Relaxed structures: Fm-3m K2O(110) on Fd-3m C(100)

2 cells of K2O(110) on 9 of C(100), with [1-12] along [011]; the film is strained by +3.3% and −2.6% in the plane and −0.3% along its normal. The learned potential PET-MAD placed the film on the substrate, for up to three pairs of terminations. DFT then relaxed up to 6 Å on each side of the interface, with the rest of the substrate held and the rest of the film rigid, and the same atoms of each slab alone.

The strained slab of Fm-3m K2O(110) alone (36 K and 18 O atoms), relaxed in r2SCAN+rVV10:
54
Lattice="-7.5494 0 0 -2.5165 -7.5494 0 0 0 32" pbc="T T F"
K -2.407 -7.089 7.028
K -7.527 -5.368 7.025
K -4.928 -3.311 7.049
K -2.496 -1.589 7.032
O -2.453 -4.347 7.312
O -4.984 -0.566 7.318
O -6.241 -4.343 9.205
O -1.212 -0.558 9.209
K -3.728 -5.312 9.346
K -1.191 -3.383 9.347
K -6.233 -7.146 9.354
K -6.25 -1.517 9.356
K -2.475 -7.156 11.54
K -7.495 -5.296 11.531
K -4.989 -3.389 11.53
K -2.457 -1.518 11.525
O -2.466 -4.337 11.581
O -4.987 -0.563 11.586
K -6.247 -7.167 13.759
K -3.723 -5.291 13.759
O -6.243 -4.342 13.761
K -1.214 -3.392 13.759
K -6.24 -1.516 13.759
O -1.21 -0.567 13.761
K -2.473 -7.167 15.99
K -7.498 -5.291 15.99
O -2.469 -4.342 15.992
K -4.989 -3.392 15.99
K -2.465 -1.516 15.99
O -4.985 -0.567 15.992
K -6.247 -7.167 18.221
K -3.723 -5.291 18.221
O -6.243 -4.342 18.223
K -1.214 -3.392 18.221
K -6.24 -1.516 18.221
O -1.21 -0.567 18.223
K -2.473 -7.167 20.452
K -7.498 -5.291 20.452
O -2.469 -4.342 20.454
K -4.989 -3.392 20.452
K -2.465 -1.516 20.452
O -4.985 -0.567 20.454
K -6.239 -7.154 22.654
K -3.731 -5.308 22.654
K -1.206 -3.379 22.654
K -6.247 -1.533 22.654
O -6.245 -4.343 22.792
O -1.212 -0.569 22.792
O -2.465 -4.349 24.703
O -4.981 -0.574 24.703
K -2.402 -7.111 24.971
K -7.549 -5.347 24.975
K -4.918 -3.336 24.971
K -2.516 -1.573 24.975
